Relaxed structures: Cd3Ti on amorphous SiO2

The learned potential PET-MAD made the oxide and the electrode by melting and quenching. DFT then relaxed the atoms toward forces of 0.1 eV/Å.

A periodic stack of oxide and electrode (Cd44O68Si34Ti15), relaxed in r2SCAN:
161
Lattice="10.5 0 0 0 10.5 0 0 0 26.4982" pbc="T T T"
Si 5.416 0.832 0.005
Si 2.259 7.064 0.072
O 1.781 5.515 0.21
O 6.544 7.444 0.161
O 3.994 1.507 0.337
Si 5.075 8.188 0.309
O 9.024 8.594 0.302
O 8.319 2.95 0.522
Si 2.787 2.33 1.015
Si 7.929 7.664 1.018
O 6.494 1.129 1.169
O 1.852 8.028 1.321
O 8.734 6.332 1.558
Si 7.835 1.869 1.696
O 1.771 1.383 1.843
O 4.73 8.326 1.877
O 8.948 0.725 2.085
O 3.415 3.417 2.058
O 7.401 8.394 2.353
Si 1.605 8.615 2.831
O 0.027 9.123 2.848
Si 5.894 8.505 2.946
O 7.442 2.555 3.13
Si 9.018 5.964 3.106
Si 9.6 10.392 3.343
Si 1.773 0.976 3.408
O 2.393 9.954 3.377
O 10.205 4.88 3.574
O 5.873 9.954 3.63
Si 3.559 3.394 3.678
O 7.638 5.482 3.811
O 2.185 7.407 3.766
O 0.25 0.882 4.017
O 5.65 7.299 3.96
O 5.048 2.991 4.129
O 2.588 2.156 4.194
O 9.653 7.072 4.188
O 3.22 4.884 4.25
Si 6.559 2.571 4.509
O 8.442 10.02 4.45
Si 2.746 6.333 4.854
Si 6.855 10.119 4.923
Si 10.359 5.796 4.985
O 6.613 1.163 5.338
Si 7.597 5.194 5.423
O 7.13 3.662 5.567
O 1.323 5.955 5.639
Si 5.578 7.394 5.566
O 3.962 6.991 5.771
O 6.287 8.882 5.897
O 9.156 5.304 6.019
O 6.562 6.224 6.144
Cd 0.48 0.989 6.853
Cd 2.656 3.029 7.526
Cd 9.813 3.79 8.124
Cd 3.157 0.099 8.567
Cd 2.43 7.473 8.624
Cd 5.876 0.74 8.701
Cd 8.654 1.155 8.884
Ti 0.957 1.842 9.375
Cd 6.512 3.434 9.4
Cd 0.578 9.505 9.471
Cd 9.951 6.943 9.69
Cd 1.593 4.864 9.768
Cd 4.906 8.6 9.929
Cd 4.521 5.658 9.956
Ti 3.619 2.776 10.314
Cd 7.631 9.482 10.596
Cd 7.19 6.536 10.846
Cd 9.08 4.391 10.974
Ti 2.409 0.443 11.489
Cd 2.513 7.852 11.545
Cd 5.261 0.577 11.664
Cd 10.058 0.519 11.787
Cd 7.774 2.038 11.847
Ti 1.144 2.934 11.936
Ti 5.816 4.172 12.133
Ti 3.284 4.994 12.448
Ti 5.024 7.155 12.642
Cd 9.069 8.033 12.585
Cd 0.481 5.861 12.669
Ti 3.534 2.421 13.06
Cd 0.933 9.112 13.559
Cd 6.771 9.414 13.722
Ti 9.56 3.439 13.799
Ti 3.913 9.728 13.849
Cd 7.422 5.981 13.954
Ti 1.073 1.4 14.183
Cd 6.072 1.965 14.207
Ti 2.744 6.957 14.206
Ti 1.771 3.966 14.604
Cd 8.766 0.81 14.656
Ti 4.722 4.771 14.761
Cd 5.191 7.636 15.519
Cd 10.018 5.679 15.559
Cd 8.826 8.438 15.604
Cd 3.372 1.431 15.715
Cd 7.609 3.785 15.814
Cd 2.481 9.188 16.171
Ti 10.357 2.835 16.387
Cd 5.751 10.331 16.428
Cd 0.081 0.044 16.949
Cd 2.875 6.094 16.894
Cd 5.376 2.721 17.271
Cd 0.396 7.719 17.441
Cd 2.539 3.332 17.521
Cd 5.958 5.693 17.483
Cd 7.948 1.314 17.657
Cd 0.644 5.188 18.58
Cd 8.31 4.898 18.727
Cd 10.41 2.366 19.075
O 3.336 9.284 20.209
O 3.325 1.643 20.407
O 4.637 4.119 20.429
O 7.846 10.492 20.535
O 4.996 6.887 20.552
O 9.941 8.674 20.679
Si 2.949 0.181 21.012
O 5.801 1.838 21.005
Si 4.508 8.404 20.964
Si 4.395 2.658 21.131
O 5.613 9.611 21.053
O 1.337 0.124 21.16
Si 6.504 0.443 21.358
Si 4.937 5.44 21.366
Si 8.603 9.33 21.386
Si 0.379 9.491 21.779
O 7.543 8.288 22.055
O 6.238 4.987 22.314
O 3.663 5.508 22.393
O 3.694 0.179 22.489
O 3.944 8.132 22.467
O 9.549 10.125 22.502
O 3.856 2.959 22.655
O 1.177 8.587 22.845
O 7.07 0.673 22.878
Si 4.102 9.408 23.442
Si 3.586 4.333 23.514
Si 6.934 8.192 23.577
O 5.683 9.244 23.882
Si 6.297 5.193 23.969
O 6.279 6.802 24.002
O 2.162 4.408 24.29
Si 7.417 1.184 24.368
O 8.413 2.461 24.365
O 8.313 8.334 24.401
Si 1.431 8.839 24.425
O 4.883 4.56 24.511
O 2.938 9.466 24.588
O 7.534 4.71 24.947
O 0.174 9.671 25.039
O 5.996 1.462 25.119
O 1.446 7.457 25.229
O 8.216 0.169 25.351
Si 9.116 9.343 25.368
Si 8.634 3.598 25.51
O 10.178 4.187 25.499
Si 1.316 4.309 25.692
O 3.858 7.281 26.236
O 5.194 9.733 26.343
O 1.86 2.961 26.375

A periodic stack of oxide and electrode (Cd44O68Si34Ti15), relaxed in r2SCAN:
161
Lattice="10.5 0 0 0 10.5 0 0 0 27.4271" pbc="T T T"
O 1.253 6.487 0.093
O 3.437 0.582 0.255
O 2.484 4.181 0.757
O 5.092 9.144 1.025
O 9.865 8.157 1.185
Si 6.484 8.351 1.173
Si 0.339 6.88 1.385
O 7.639 9.431 1.488
Si 4.05 10.281 1.491
O 9.993 5.511 1.627
O 1.492 1.937 2.043
O 9.862 0.195 2.067
Si 9.113 9.26 2.125
O 2.794 9.473 2.123
Si 2.237 3.4 2.176
O 4.785 0.903 2.409
O 6.33 7.223 2.361
O 9.687 2.91 2.517
Si 0.047 1.519 2.708
O 1.25 7.343 2.659
Si 10.169 4.437 2.834
O 3.616 3.16 2.973
O 1.273 4.319 3.107
O 3.769 7.149 3.057
Si 2.531 8.21 3.1
Si 5.252 7.556 3.524
Si 4.352 1.871 3.622
O 8.894 8.688 3.633
O 5.345 9.192 3.812
O 9.426 5.167 4.037
O 0.284 1.08 4.267
O 5.595 2.49 4.48
O 3.412 0.994 4.601
O 2.405 8.895 4.567
O 8.323 2.538 4.739
O 7.042 4.784 5.107
O 5.529 7.246 5.123
Si 6.855 3.147 5.191
Si 8.639 8.603 5.237
Si 8.567 5.399 5.366
Si 5.636 8.894 5.422
Si 2.991 10.16 5.423
O 8.639 7.007 5.675
O 7.195 9.241 5.722
Si 0.171 0.453 5.761
O 9.79 9.579 5.859
O 4.375 9.621 6.18
O 1.685 0.127 6.301
Si 8.85 2.756 6.308
O 9.261 4.351 6.464
O 9.945 1.633 6.673
O 7.226 2.713 6.786
Cd 2.695 5.069 8.389
Cd 5.22 6.632 8.412
Cd 5.87 1.843 8.763
Cd 3.09 2.063 8.764
Cd 8.046 7.589 8.942
Cd 10.412 5.662 9.083
Cd 0.174 8.655 9.16
Cd 5.891 9.434 9.346
Cd 8.475 0.353 9.457
Cd 0.786 0.798 10.326
Cd 4.797 4.535 10.444
Cd 3.079 9.693 10.351
Cd 9.749 3.234 10.58
Cd 8.168 5.559 11.161
Cd 1.651 7.085 11.203
Cd 6.95 2.706 11.306
Cd 2.14 3.325 11.265
Cd 4.853 7.457 11.304
Cd 7.576 8.687 11.877
Cd 5.33 0.016 12.135
Cd 9.143 1.112 12.325
Cd 0.061 9.095 12.376
Cd 0.319 4.862 12.721
Cd 2.265 0.855 12.805
Ti 4.58 2.814 12.812
Ti 3.36 5.542 12.832
Ti 5.963 5.399 13.21
Cd 3.295 8.618 13.389
Ti 8.165 3.893 13.735
Ti 8.919 6.866 13.685
Ti 6.845 1.307 14.166
Ti 1.206 7.027 14.309
Cd 6.127 8.203 14.417
Ti 8.648 9.665 14.432
Cd 2.355 3.493 14.588
Cd 10.253 2.078 14.803
Ti 4.277 0.84 14.859
Ti 5.376 3.537 15.198
Cd 1.076 9.856 15.202
Ti 4.103 6.098 15.342
Ti 10.081 5.114 15.512
Ti 7.291 5.798 15.531
Ti 9.434 7.796 16.149
Cd 3.699 8.86 16.216
Ti 6.588 10.372 16.374
Cd 7.936 2.957 16.494
Cd 9.349 0.288 17.017
Cd 2.207 1.314 17.002
Cd 1.538 6.661 17.074
Cd 3.011 4.125 17.299
Cd 5.09 1.936 17.543
Cd 6.791 7.77 17.69
Cd 0.198 3.248 17.778
Cd 5.76 4.893 17.803
Cd 8.83 5.665 18.024
Cd 4.005 7.01 18.626
Cd 10.116 8.425 18.809
Cd 5.125 9.861 18.837
Cd 2.277 9.535 18.955
O 0.039 3.408 20.325
O 2.334 2.318 21.13
O 4.834 1.156 21.332
O 5.949 5.887 21.298
Si 0.75 2.337 21.397
O 0.158 0.827 21.469
O 8.437 4.481 21.532
O 10.372 8.547 21.543
Si 10.05 4.381 21.597
Si 3.779 2.352 21.822
O 4.435 3.805 21.814
O 0.11 5.888 21.905
Si 7.383 5.601 22.067
O 8.25 6.961 22.207
Si 9.848 7.24 22.396
Si 0.061 9.978 22.363
Si 5.13 5.081 22.505
O 0.277 3.328 22.638
Si 4.774 0.509 22.849
O 4.057 9.564 22.979
O 1.41 9.84 23.246
O 3.701 1.695 23.333
O 6.562 4.904 23.336
O 9.202 9.996 23.278
O 4.017 5.766 23.431
O 6.148 0.595 23.69
O 10.025 7.666 23.979
Si 2.765 9.331 23.964
O 2.67 7.772 24.375
Si 9.073 8.906 24.506
O 7.636 8.203 24.745
O 10.266 1.848 24.774
Si 3.715 6.6 24.79
O 5.116 7.29 25.242
Si 6.232 0.716 25.32
O 3.046 10.187 25.293
O 7.704 1.28 25.737
Si 9.312 0.993 25.839
O 4.937 1.568 25.816
Si 6.363 8.177 25.753
O 9.491 9.853 25.776
O 3.059 5.608 25.906
O 5.98 9.738 25.924
O 2.231 2.073 25.96
Si 0.677 2.515 26.006
Si 3.425 1.004 26.146
O 0.782 4.133 26.209
Si 1.9 5.097 26.949
O 10.154 1.718 27.082
O 6.792 7.601 27.202

A periodic stack of oxide and electrode (Cd44O68Si34Ti15), relaxed in r2SCAN:
161
Lattice="10.5 0 0 0 10.5 0 0 0 27.7029" pbc="T T T"
Si 3.258 5.07 0.189
O 0.837 1.782 0.511
Si 1.833 9.266 0.479
O 1.697 5.192 0.653
Si 0.616 6.409 0.683
O 1.379 7.802 0.927
O 6.745 8.277 1.154
O 4.123 4.231 1.296
Si 4.258 2.598 1.389
O 1.856 10.233 1.769
Si 1.499 1.31 1.933
O 10.03 6.315 1.864
O 2.892 2.106 2.119
O 5.513 1.976 2.194
O 7.406 0.023 2.465
Si 7.161 8.892 2.582
O 0.444 1.537 3.144
O 8.517 8.122 3.141
Si 6.578 1.249 3.179
Si 9.651 6.933 3.309
O 5.79 8.696 3.457
O 7.452 2.465 3.818
O 9.051 5.675 4.129
O 0.553 7.308 4.11
O 3.462 10.238 4.35
O 5.9 0.517 4.465
Si 5 9.653 4.523
Si 0.207 1.951 4.709
O 0.258 3.586 4.751
O 4.885 4.337 4.978
O 2.529 5.549 5.15
Si 9.767 4.777 5.274
O 9.229 1.598 5.392
Si 7.897 2.613 5.384
Si 1.355 6.681 5.418
O 1.411 1.204 5.504
Si 2.906 0.569 5.676
O 3.933 1.833 5.844
O 8.502 4.018 5.947
O 4.926 8.814 5.886
Si 4.942 3.057 6.039
Si 3.926 5.289 5.962
O 0.168 5.804 6.175
O 2.097 7.863 6.228
O 6.484 2.531 6.258
O 4.275 6.636 6.744
Si 3.632 8.277 6.83
O 3.024 10.068 6.947
O 4.112 4.046 7.139
Cd 7.634 10.087 8.906
Cd 4.332 9.837 8.965
Cd 0.608 3.108 9.302
Cd 3.297 4.127 9.29
Cd 8.232 2.707 9.354
Cd 9.06 5.402 9.665
Cd 7.016 7.385 9.9
Cd 10.005 8.276 9.896
Cd 4.054 7.003 10.034
Cd 10.13 0.558 10.246
Cd 6.095 4.452 10.574
Cd 6.199 1.277 10.737
Cd 1.306 6.329 10.97
Cd 2.074 9.562 11.115
Cd 3.487 1.725 11.479
Ti 4.947 9.37 11.714
Cd 7.903 9.315 11.916
Ti 3.512 4.777 11.998
Cd 0.302 3.816 12.226
Cd 9.368 6.848 12.435
Cd 8.529 1.772 12.51
Ti 5.935 6.651 12.511
Cd 8.016 4.475 12.76
Cd 0.867 1.089 12.891
Ti 3.276 7.546 12.966
Ti 5.505 3.055 13.239
Ti 6.28 0.342 13.67
Ti 3.467 10.343 13.774
Ti 1.386 5.787 13.911
Cd 0.645 8.718 13.888
Cd 2.705 3.013 14.156
Ti 4.193 5.568 14.456
Cd 8.119 8.261 14.62
Ti 5.157 8.428 14.689
Cd 9.334 0.436 14.934
Cd 7.022 5.601 15.127
Cd 10.086 3.505 15.211
Ti 7.316 2.531 15.529
Ti 4.838 1.396 15.674
Ti 2.613 7.645 15.705
Cd 1.676 0.73 15.832
Cd 2.361 4.855 16.526
Cd 10.302 6.146 16.482
Cd 6.995 10.164 16.56
Cd 5.155 3.95 16.676
Cd 10.281 8.964 16.853
Cd 4.903 6.785 17.228
Cd 4.133 9.669 17.191
Ti 8.146 4.159 17.439
Cd 7.78 7.292 17.473
Cd 9.216 1.29 17.909
Cd 3.219 2.197 18.093
Ti 6.373 1.948 18.321
Cd 0.506 3.603 18.338
Cd 2.11 7.467 18.504
Cd 1.591 10.396 18.65
Cd 3.387 4.934 19.344
Cd 6.208 4.993 19.315
Cd 9.135 5.55 19.59
O 6.464 1.721 20.168
Si 9.912 0.787 20.501
O 0.141 2.216 20.966
O 0.429 10.037 21.061
O 8.555 0.704 21.425
O 0.779 7.277 21.359
Si 6.965 1.051 21.539
O 1.281 4.553 21.673
O 6.121 10.168 21.78
Si 0.52 8.767 22.078
Si 0.531 3.159 22.191
Si 1.301 6.048 22.343
O 9.552 8.671 22.718
O 6.712 1.962 22.896
O 2.764 6.492 22.888
O 9.754 3.671 23.089
O 4.439 8.526 23.06
O 1.766 8.886 23.143
O 1.476 2.313 23.212
Si 5.74 9.468 23.191
O 0.285 5.995 23.608
Si 3.037 7.94 23.607
O 7.045 8.611 23.657
Si 8.619 8.809 24.013
O 5.402 0.163 24.253
Si 10.154 4.674 24.319
Si 6.117 1.631 24.377
O 8.86 10.255 24.692
Si 1.384 2.437 24.83
O 5.142 2.783 24.965
O 9.103 7.688 25.038
O 0.85 3.944 25.15
O 3.123 7.747 25.217
O 8.926 5.104 25.265
O 0.35 1.436 25.528
O 2.78 2.027 25.482
O 7.209 1.51 25.564
Si 8.133 0.293 26.047
Si 4.02 2.809 26.131
Si 8.99 6.506 26.1
O 5.444 8.035 26.445
O 3.508 4.303 26.479
Si 3.873 7.861 26.658
O 7.429 9.511 26.689
Si 0.178 0.887 27.033
O 10.332 6.445 26.982
O 7.678 6.796 26.98
O 0.782 9.886 27.115
O 9.085 0.849 27.219
Si 6.824 8.149 27.262
O 4.416 2.092 27.54
O 3.278 9.134 27.466
O 3.742 6.572 27.62

A periodic stack of oxide and electrode (Cd44O68Si34Ti15), relaxed in r2SCAN:
161
Lattice="10.5 0 0 0 10.5 0 0 0 26.6623" pbc="T T T"
Si 7.305 3.869 0.225
O 6.035 4.87 0.188
Si 4.497 5.294 0.478
O 2.635 1.91 0.707
O 0.073 2.679 0.684
O 8.676 4.612 0.654
O 8.603 9.445 1.042
O 0.675 5.207 1.239
O 7.097 2.674 1.304
Si 10.027 4.063 1.346
O 4.349 6.687 1.299
Si 3.346 7.957 1.304
O 3.854 4.149 1.412
Si 3.48 2.656 1.861
O 1.902 7.494 1.868
O 9.739 7.27 1.964
O 4.822 1.789 2.087
Si 0.663 6.525 2.192
O 3.955 9.129 2.229
Si 9.072 8.673 2.387
Si 6.303 2.174 2.626
O 9.728 3.874 2.935
O 2.506 2.783 3.141
O 7.736 8.568 3.292
O 10.22 9.392 3.275
O 7.146 0.994 3.399
O 0.661 5.971 3.728
O 6.966 6.061 3.71
O 6.083 3.334 3.757
Si 4.218 9.309 3.799
O 0.364 1.284 3.854
O 4.647 0.312 4.235
Si 10.328 4.665 4.229
Si 6.802 7.63 4.193
Si 1.526 2.317 4.324
O 5.315 8.215 4.267
Si 10.362 10.397 4.529
O 2.812 9.176 4.593
Si 7.569 0.818 4.988
O 0.829 3.63 4.978
O 8.918 0.023 5.204
O 9.091 5.11 5.178
Si 7.584 5.677 5.202
O 2.394 1.446 5.362
Si 6.307 3.193 5.366
O 7.681 2.334 5.568
O 7.43 7.249 5.697
Si 2.418 10.337 5.688
Si 4.948 0.686 5.812
O 0.829 9.972 5.788
O 6.455 0.076 5.933
O 5.088 2.308 5.998
O 6.58 4.66 5.978
O 3.769 10.419 6.659
Cd 2.73 6.389 7.675
Cd 10.477 7.388 7.909
Cd 0.571 4.54 7.971
Cd 9.552 2.225 8.297
Cd 5.235 5.71 8.847
Cd 7.494 7.541 8.773
Cd 3.097 3.495 8.982
Cd 4.608 8.474 9.217
Cd 9.549 9.96 9.169
Cd 1.458 1.097 9.636
Cd 8.696 4.658 9.831
Cd 4.571 0.776 9.875
Cd 1.763 8.501 10.009
Cd 5.709 3.435 10.375
Cd 7.949 1.525 10.578
Cd 1.175 5.451 10.739
Ti 9.617 7.543 10.662
Cd 6.989 9.448 11.113
Ti 6.907 6.277 11.451
Cd 3.801 6.7 11.524
Cd 2.745 2.093 12.032
Cd 10.289 2.65 11.972
Cd 3.394 9.712 12.045
Ti 0.213 10.126 12.143
Ti 5.622 1.378 12.521
Ti 9.342 5.559 12.539
Ti 7.541 3.546 12.56
Ti 1.039 7.687 12.845
Cd 4.807 4.341 13.012
Ti 8.745 8.203 12.998
Ti 8.321 0.828 13.411
Cd 5.667 8.203 13.368
Cd 1.495 4.469 13.5
Ti 7.208 5.638 14.306
Cd 3.285 6.574 14.372
Cd 0.881 1.475 14.459
Ti 9.28 3.604 14.65
Ti 2.721 9.599 14.736
Cd 3.678 2.273 14.79
Ti 6.588 2.751 14.833
Ti 10.403 9.297 14.796
Cd 5.709 0.024 15.032
Cd 9.988 6.505 15.107
Cd 7.746 8.567 15.699
Cd 4.915 4.79 16.119
Cd 8.616 1.03 16.176
Cd 4.854 7.818 16.332
Cd 1.831 4.857 16.378
Ti 1.762 7.883 16.466
Cd 7.762 4.138 17.045
Cd 0.823 0.148 17.138
Cd 5.607 1.834 17.477
Cd 2.683 2.339 17.524
Cd 10.355 2.958 17.55
Cd 3.548 9.959 17.834
Cd 10.019 6.031 17.943
Cd 7.147 6.753 18.007
Cd 6.419 9.621 18.3
Cd 0.865 8.327 19.069
O 4.715 3.786 19.706
O 7.285 3.122 20.719
O 2.433 2.05 20.788
O 10.125 3.072 20.78
Si 3.511 3.336 20.79
Si 5.85 3.897 20.941
O 2.201 4.364 20.935
O 8.767 0.889 21.134
O 10.198 8.967 21.195
Si 1.198 3.08 21.283
Si 8.668 2.51 21.357
O 6.17 5.435 21.382
O 8.414 6.8 21.561
O 4.698 3.266 21.971
Si 9.508 10.273 22.017
Si 9.374 7.912 22.203
Si 7.142 6.215 22.412
O 8.555 9.215 22.841
O 1.047 2.888 22.885
O 8.509 2.744 22.95
O 0.029 0.448 23.069
O 6.54 7.505 23.179
O 10.278 7.19 23.326
O 7.628 5.167 23.534
O 1.962 5.144 23.616
Si 0.988 3.945 24.083
Si 8.42 3.882 24.098
O 3.14 7.392 24.111
O 4.862 9.381 24.246
O 9.946 4.319 24.424
Si 6.186 8.396 24.481
Si 0.281 0.056 24.63
O 0.954 9.092 24.665
Si 2.523 6.068 24.798
Si 0.212 7.66 24.829
Si 4.003 8.298 25.126
O 1.217 1.056 25.424
O 7.616 3.316 25.382
O 7.235 9.211 25.355
O 9.396 0.037 25.455
O 1.673 3.504 25.469
O 5.363 7.431 25.518
O 1.174 6.599 25.556
O 9.408 7.879 25.747
O 3.592 5.401 25.794
Si 8.644 9.267 26.102
Si 1.375 2.273 26.454
O 3.2 8.62 26.485

A periodic stack of oxide and electrode (Cd44O68Si34Ti15), relaxed in r2SCAN:
161
Lattice="10.5 0 0 0 10.5 0 0 0 27.4125" pbc="T T T"
O 4.965 4.34 0.071
Si 0.002 5.995 0.249
O 0.628 1.709 0.431
Si 10.19 3.051 0.602
O 3.865 7.949 0.663
O 6.632 9.531 0.743
O 0.229 4.533 0.926
O 0.159 9.642 0.945
O 10.052 7.088 1.365
Si 4.89 5.046 1.509
O 3.404 5.654 1.746
O 6.135 6.155 1.651
O 9.117 2.802 1.804
Si 3.235 7.27 1.977
Si 0.263 8.409 2.002
Si 6.772 10.02 2.248
O 5.654 0.741 2.293
O 1.78 7.905 2.267
O 8.265 0.087 2.552
O 5.483 4.223 2.829
O 8.149 4.923 3.103
Si 6.621 5.43 3.062
Si 8.935 3.514 3.251
O 4.125 7.575 3.263
O 6.504 8.818 3.323
O 10.082 8.954 3.39
Si 4.855 0.993 3.651
Si 9.354 10.377 3.751
O 0.051 1.002 3.921
O 3.485 1.806 3.975
O 10.403 3.619 3.98
Si 5.456 7.822 4.118
O 8.055 2.59 4.238
O 4.454 10.014 4.176
O 6.303 6.43 4.288
O 5.913 1.538 4.735
Si 0.252 2.318 4.905
O 8.473 0.111 5.132
Si 3.045 1.641 5.569
Si 8.254 1.689 5.59
O 4.874 8.15 5.649
O 1.666 2.421 5.656
Si 4.347 9.679 5.771
O 2.941 0.037 6.048
O 9.693 2.203 6.138
Si 5.67 1.503 6.344
O 4.239 2.28 6.518
O 5.424 10.443 6.734
O 7.159 1.959 6.785
Cd 9.474 9.398 8.162
Cd 1.771 9.518 8.559
Cd 3.72 5.774 8.685
Cd 6.515 5.092 8.912
Cd 0.052 1.465 9.065
Cd 1.054 6.784 9.084
Cd 8.539 7.005 9.152
Cd 4.628 3.032 9.618
Cd 7.778 0.694 9.72
Cd 1.839 3.805 9.729
Cd 5.524 7.594 10.102
Cd 2.79 0.901 10.447
Cd 9.801 4.778 10.516
Cd 7.304 3.204 10.973
Ti 2.88 8.589 11.059
Cd 5.368 10.322 11.241
Cd 8.012 8.879 11.574
Cd 0.073 7.508 11.72
Cd 0.325 2.597 11.899
Cd 2.507 5.822 11.938
Cd 7.798 6.107 11.929
Cd 3.225 3.014 12.333
Cd 0.697 10.239 12.297
Cd 5.373 4.921 12.518
Ti 8.467 1.03 12.585
Ti 4.551 7.81 12.811
Cd 5.8 2.021 13.217
Ti 3.376 10.378 13.423
Ti 8.589 3.682 13.47
Ti 6.505 9.685 13.83
Ti 1.907 8.131 13.965
Cd 9.57 6.471 14.228
Cd 0.984 4.425 14.305
Ti 9.265 9.524 14.35
Ti 6.66 6.981 14.446
Ti 0.048 1.486 14.542
Cd 3.668 5.677 14.821
Cd 3 2.548 15.126
Ti 7.873 1.231 15.172
Ti 4.449 8.518 15.283
Cd 6.401 4.04 15.379
Cd 5.01 0.738 15.771
Ti 2.018 10.227 16.019
Ti 7.27 8.96 16.334
Cd 9.226 3.359 16.453
Cd 10.336 8.053 16.532
Cd 8.244 6.071 16.809
Ti 9.754 0.271 16.923
Cd 5.466 6.474 17.102
Cd 2.486 7.376 17.052
Cd 1.282 2.332 17.408
Cd 0.484 5.314 17.61
Cd 3.277 4.522 17.683
Cd 6.945 0.888 18.047
Cd 4.454 9.376 18.035
Cd 6.037 3.654 18.286
Cd 3.951 1.676 18.532
Cd 1.448 10.123 18.808
Cd 8.845 9.136 18.998
O 8.009 4.19 20.233
O 10.424 5.519 20.545
O 10.483 2.788 20.613
Si 9.578 4.124 20.825
O 1.175 0.362 21.559
O 1.205 7.982 21.59
Si 0.272 1.738 21.849
Si 7.452 4.515 21.788
Si 0.631 6.416 21.768
O 7.337 6.124 21.947
O 8.287 8.552 21.909
O 9.287 1.018 22.065
O 6.132 3.787 22.35
O 1.771 5.363 22.278
O 8.939 4.071 22.378
Si 1.067 9.432 22.411
Si 8.762 10.02 22.551
Si 8.362 7.118 22.725
O 9.9 6.619 22.778
O 1.064 2.759 22.934
O 3.575 3.546 23.176
O 10.148 9.485 23.233
Si 2.028 4.081 23.276
O 7.374 10.333 23.296
Si 5.135 3.257 23.545
O 2.128 9.619 23.616
O 5.484 1.674 23.794
O 7.947 7.03 24.28
Si 6.78 0.874 24.358
O 7.989 1.918 24.696
O 1.783 4.839 24.733
O 5.47 4.015 24.923
O 1.249 7.606 24.916
Si 1.713 9.178 25.127
Si 1.984 6.261 25.516
O 6.532 0.036 25.723
O 3.56 6.628 25.683
Si 8.094 6.709 25.857
O 0.678 10.201 25.881
O 3.063 9.212 26.003
O 5.521 8.232 26.093
Si 8.32 2.144 26.26
O 7.002 5.584 26.285
Si 6.144 4.215 26.373
O 9.488 6.087 26.404
O 9.499 3.203 26.546
Si 4 7.983 26.477
O 8.01 8.216 26.476
Si 6.716 9.179 26.606
O 6.98 2.883 26.836
O 8.929 0.738 26.903
O 1.47 6.256 27.05
Si 10.493 0.301 27.242
